Relaxed point defects in GeMg16Te18 (P3)

Each is one defect in a periodic cell, named by the atoms that it adds and removes. Nearby atoms may have rearranged, and its site needn't be the most stable one. Unless it was free, the lattice is the bulk crystal's, which may come from another functional.

One interstitial Ag atom (AgGeMg16Te18, net moment 0.3 μB), relaxed in r2SCAN+rVV10 with the lattice free:
36
Lattice="3.9383 6.8214 0 3.9383 -6.8214 0 0 0 -22.2829" pbc="T T T"
Te 0.002 0 -19.601
Te 3.94 -2.274 -19.533
Te 3.94 2.274 -19.546
Mg 5.219 0.028 -18.638
Mg 1.357 2.29 -18.638
Mg 5.246 4.504 -18.638
Te 5.24 -4.557 -15.848
Te 1.313 -2.258 -15.848
Te 5.268 -0.006 -15.848
Mg 2.638 0.005 -14.918
Mg 6.556 2.281 -14.918
Mg 2.626 4.536 -14.918
Te 2.627 -4.546 -12.129
Te 2.629 0 -12.129
Te 2.627 4.546 -12.129
Mg 3.94 -2.274 -11.199
Mg 0.002 0 -11.201
Mg 3.94 2.274 -11.201
Te 3.94 -2.274 -8.41
Te 0.002 0 -8.408
Te 3.94 2.274 -8.414
Mg 1.314 -2.276 -7.481
Mg 5.251 0.002 -7.481
Mg 1.317 2.275 -7.481
Te 5.237 0.007 -4.69
Te 1.329 2.285 -4.69
Te 5.255 4.53 -4.69
Mg 2.646 -4.564 -3.767
Mg 6.571 -2.249 -3.767
Mg 2.604 -0.008 -3.767
Te 2.639 -4.557 -0.972
Te 6.569 -2.259 -0.972
Te 2.613 -0.005 -0.972
Ge 0.002 0 -0.113
Mg 3.94 -2.274 -0.012
Ag 3.94 2.274 -0.043
